Relaxed structures: Fd-3m Ti2C(111) on Pmc21 AlGaN2(010) [wurtzite (10-10)]

1 cell of Ti2C(111) on 2 of AlGaN2(010), with [1-10] along [10-1]; the film is strained by +3.2% and −3.5% in the plane and +0.1% along its normal. The learned potential PET-MAD placed the film on the substrate, for up to three pairs of terminations. DFT then relaxed up to 6 Å on each side of the interface, with the rest of the substrate held and the rest of the film rigid, and the same atoms of each slab alone.

The interface (16 Al, 12 C, 16 Ga, 32 N and 24 Ti atoms), relaxed in r2SCAN+rVV10:
100
Lattice="3.1415 5.0877 0 -3.1415 5.0877 0 0 0 50.4" pbc="T T F"
N 0 1.965 7.576
N 0 7.053 7.576
Ga 0 0.17 7.79
Ga 0 5.258 7.79
Al -1.57 7.619 8.338
Al 1.572 7.619 8.338
N -1.57 4.422 8.445
N 1.571 4.422 8.445
N -1.571 6.983 10.18
N 1.57 6.983 10.18
Al -1.571 5.1 10.264
Al 1.571 5.1 10.264
Ga -0.001 2.53 11.108
N 0 4.499 11.09
Ga -0.001 7.618 11.108
N 0 9.587 11.09
Ga 0 0.002 12.947
Ga 0 5.09 12.947
N 0 1.963 12.977
N 0 7.051 12.977
Al -1.571 2.544 13.849
Al 1.571 2.544 13.849
N -1.571 4.433 13.886
N 1.571 4.433 13.886
N -1.571 6.976 15.614
N 1.571 6.976 15.614
Al -1.571 5.088 15.651
Al 1.571 5.088 15.651
N 0 4.507 16.523
N 0 9.595 16.523
Ga 0 2.546 16.552
Ga 0 7.634 16.552
Ga 0 0.002 18.383
N 0 1.963 18.412
Ga 0 5.09 18.383
N 0 7.051 18.412
Al -1.571 2.544 19.284
Al 1.571 2.544 19.284
N -1.571 4.433 19.321
N 1.571 4.433 19.321
N -1.571 6.976 21.049
N 1.571 6.976 21.049
Al -1.571 5.088 21.086
Al 1.571 5.088 21.086
Ga 0 2.546 21.987
N 0 4.507 21.958
Ga 0 7.634 21.987
N 0 9.595 21.958
Ga 0.001 0.004 23.813
N -0.002 1.961 23.84
Ga -0.002 5.091 23.813
N 0.001 7.049 23.84
Al -1.571 2.547 24.711
Al 1.57 2.551 24.697
N 1.571 4.435 24.744
N -1.571 4.433 24.752
N -1.571 6.965 26.448
Al -1.571 5.085 26.524
Al 1.57 5.071 26.516
N 1.57 6.953 26.47
Ga 0.013 2.482 27.448
N 0.003 4.513 27.39
Ga -0.014 7.57 27.448
N -0.003 9.601 27.39
Ti -0.148 4.366 29.349
Ti 0.145 9.454 29.349
Ti 1.569 6.83 29.618
Ti -1.572 6.953 29.728
C -0.004 0.87 30.719
C -1.572 3.432 30.703
C 0.001 5.958 30.72
Ti 1.569 5.091 31.84
Ti -1.572 5.141 31.861
Ti -0.131 2.526 31.969
Ti 0.129 7.615 31.969
C 1.569 6.681 33.192
Ti -0.119 0.719 34.443
Ti 0.111 5.813 34.444
Ti -1.563 3.217 34.481
Ti 1.57 3.206 34.52
C -0.001 2.4 35.672
C 1.57 4.944 35.672
C -0.002 7.486 35.672
Ti 1.57 6.683 36.824
Ti 0.113 4.084 36.9
Ti -1.578 6.675 36.866
Ti -0.113 9.162 36.898
C 1.57 3.194 38.143
Ti 0.118 2.263 39.359
Ti -1.572 4.736 39.407
Ti -0.121 7.351 39.358
Ti 1.571 4.787 39.463
C -0.005 3.914 40.602
C -1.572 6.455 40.588
C 0.004 9 40.602
Ti 1.566 3.084 41.711
Ti 0.141 0.462 41.848
Ti -1.572 3.105 41.787
Ti -0.145 5.552 41.847
C -1.569 4.718 42.909

The strained slab of Fd-3m Ti2C(111) alone (12 C and 24 Ti atoms), relaxed in r2SCAN+rVV10:
36
Lattice="3.1415 5.0877 0 -3.1415 5.0877 0 0 0 26.88" pbc="T T F"
Ti -0.174 4.281 6.695
Ti 0.163 9.368 6.695
Ti -1.576 6.802 6.825
Ti 1.565 6.753 6.802
C -0.004 0.828 7.917
C -1.576 3.381 7.945
C -0.007 5.916 7.917
Ti -1.576 5.106 9.097
Ti 1.565 5.057 9.074
Ti -0.127 2.477 9.176
Ti 0.117 7.566 9.177
C 1.565 6.655 10.409
Ti -0.123 0.689 11.66
Ti -1.567 3.186 11.698
Ti 1.566 3.175 11.737
Ti 0.107 5.782 11.662
C -0.004 2.369 12.889
C 1.566 4.913 12.889
C -0.006 7.455 12.89
Ti 1.566 6.652 14.041
Ti 0.109 4.054 14.117
Ti -1.582 6.644 14.083
Ti -0.117 9.132 14.116
C 1.566 3.164 15.361
Ti 0.114 2.232 16.577
Ti -1.576 4.705 16.624
Ti -0.125 7.32 16.575
Ti 1.567 4.756 16.68
C -0.009 3.883 17.819
C -1.575 6.425 17.806
C 0.001 8.969 17.82
Ti 1.563 3.054 18.928
Ti -1.576 3.074 19.005
Ti 0.137 0.431 19.065
Ti -0.149 5.521 19.064
C -1.573 4.688 20.127

The interface (16 Al, 12 C, 16 Ga, 32 N and 24 Ti atoms), relaxed in r2SCAN+rVV10:
100
Lattice="3.1415 5.0877 0 -3.1415 5.0877 0 0 0 48" pbc="T T F"
N 0 1.965 6.845
N 0 7.053 6.845
Ga 0 0.17 7.058
Ga 0 5.258 7.058
Al -1.57 7.619 7.607
Al 1.572 7.619 7.607
N -1.57 4.422 7.713
N 1.571 4.422 7.713
N -1.571 6.983 9.449
N 1.57 6.983 9.449
Al -1.571 5.1 9.533
Al 1.571 5.1 9.533
Ga -0.001 2.53 10.376
N 0 4.499 10.358
Ga -0.001 7.618 10.376
N 0 9.587 10.358
Ga 0 0.002 12.216
N 0 1.963 12.245
Ga 0 5.09 12.216
N 0 7.051 12.245
Al -1.571 2.544 13.117
Al 1.571 2.544 13.117
N -1.571 4.433 13.154
N 1.571 4.433 13.154
Al -1.571 5.088 14.919
Al 1.571 5.088 14.919
N -1.571 6.976 14.882
N 1.571 6.976 14.882
Ga 0 2.546 15.82
N 0 4.507 15.791
Ga 0 7.634 15.82
N 0 9.595 15.791
Ga 0 0.002 17.651
N 0 1.963 17.68
Ga 0 5.09 17.651
N 0 7.051 17.68
Al -1.571 2.544 18.552
Al 1.571 2.544 18.552
N -1.571 4.433 18.589
N 1.571 4.433 18.589
N -1.571 6.976 20.317
N 1.571 6.976 20.317
Al -1.571 5.088 20.355
Al 1.571 5.088 20.355
N 0 4.507 21.227
N 0 9.595 21.227
Ga 0 2.546 21.256
Ga 0 7.634 21.256
Ga 0 0.005 23.078
N 0 1.962 23.092
Ga 0 5.095 23.097
N 0 7.051 23.111
Al -1.56 2.547 23.973
Al 1.56 2.547 23.973
N -1.58 4.435 24.03
N 1.58 4.435 24.03
N -1.617 6.971 25.714
N 1.617 6.971 25.714
Al -1.635 5.08 25.806
Al 1.634 5.08 25.806
N 0 4.62 26.65
Ga 0 7.526 26.678
Ga 0 2.46 26.828
N 0 9.566 26.797
C 0 5.601 27.742
Ti 0 9.174 28.836
Ti -1.465 6.547 28.932
Ti 1.465 6.547 28.933
Ti -0.001 4.017 28.963
C -1.568 4.872 30.103
C 1.567 4.872 30.104
C 0 7.407 30.119
Ti -0.001 0.636 31.257
Ti -1.7 3.205 31.34
Ti 1.7 3.204 31.34
Ti -0.001 5.683 31.305
C 0 9.207 32.574
Ti -1.689 4.997 33.835
Ti 1.683 4.991 33.836
Ti 0.001 2.511 33.912
Ti 0.009 7.588 33.873
C 0.001 0.772 35.064
C -1.57 3.317 35.064
C 1.57 3.318 35.064
Ti 0.001 9.21 36.215
Ti -0.006 4.13 36.258
Ti -1.683 6.73 36.29
Ti 1.685 6.72 36.291
C 0 2.525 37.533
Ti -1.439 3.481 38.743
Ti 1.438 3.48 38.741
Ti 0 6.115 38.819
Ti 0.001 0.947 38.882
C 0.001 4.382 39.981
C -1.575 6.925 40.012
C 1.575 6.925 40.013
Ti 0 7.871 41.049
Ti -0.002 2.669 41.126
Ti -1.436 5.267 41.199
Ti 1.432 5.268 41.2

The strained slab of Fd-3m Ti2C(111) alone (12 C and 24 Ti atoms), relaxed in r2SCAN+rVV10:
36
Lattice="3.1415 5.0877 0 -3.1415 5.0877 0 0 0 26.88" pbc="T T F"
C -0.002 5.75 6.733
Ti -0.002 4.131 7.847
Ti -1.438 6.587 7.791
Ti 1.434 6.586 7.792
Ti -0.003 9.195 7.895
C -1.576 4.941 9.028
C 1.571 4.941 9.029
C -0.002 7.482 9.04
Ti -0.003 0.701 10.199
Ti -0.002 5.76 10.239
Ti -1.688 3.285 10.279
Ti 1.684 3.284 10.279
C -0.003 9.27 11.505
Ti -0.002 2.575 12.838
Ti -1.691 5.062 12.761
Ti 1.681 5.056 12.762
Ti 0.007 7.652 12.799
C -0.002 0.837 13.99
C -1.573 3.381 13.99
C 1.567 3.383 13.99
Ti -0.002 9.274 15.142
Ti -0.008 4.194 15.184
Ti -1.685 6.794 15.216
Ti 1.682 6.784 15.218
C -0.002 2.589 16.459
Ti -1.441 3.545 17.669
Ti 1.436 3.544 17.668
Ti -0.002 6.179 17.745
Ti -0.002 1.012 17.809
C -0.002 4.446 18.908
C -1.577 6.989 18.938
C 1.573 6.989 18.939
Ti -0.002 7.935 19.976
Ti -0.004 2.733 20.053
Ti -1.438 5.331 20.125
Ti 1.43 5.333 20.127
